Relaxed crystal structures

RbInI2 (P4/mmm), relaxed in r2SCAN+rVV10:
{"group": "P4/mmm", "cell": {"a": 4.271, "c": 8.507}, "sites": [["In", "1a", 0, 0, 0], ["Rb", "1b", 0, 0, 0.5], ["I", "2h", 0.5, 0.5, 0.2421]]}

InAlSe2 (R3m), relaxed in r2SCAN+rVV10:
{"group": "R3m", "cell": {"a": 3.871, "c": 24.966}, "sites": [["In", "3a", 0, 0, 0], ["Al", "3a", 0, 0, 0.1067], ["Se", "3a", 0, 0, 0.2787], ["Se", "3a", 0, 0, 0.4829]]}

InSe (C2/m), relaxed in r2SCAN+rVV10:
{"group": "I2/m", "cell": {"a": 4.711, "b": 4.106, "c": 11.037, "beta": 93.24}, "sites": [["In", "4i", 0.1487, 0, 0.1131], ["Se", "4i", -0.0081, 0, 0.3424]]}

InGaS2 (P21/m), relaxed in r2SCAN+rVV10:
{"group": "P2_1/m", "cell": {"a": 6.466, "b": 3.706, "c": 8.267, "beta": 105.06}, "sites": [["In", "2e", 0.3042, 0.25, 0.1494], ["Ga", "2e", 0.1939, 0.25, 0.821], ["S", "2e", 0.0091, 0.25, 0.3015], ["S", "2e", 0.469, 0.25, 0.6902]]}
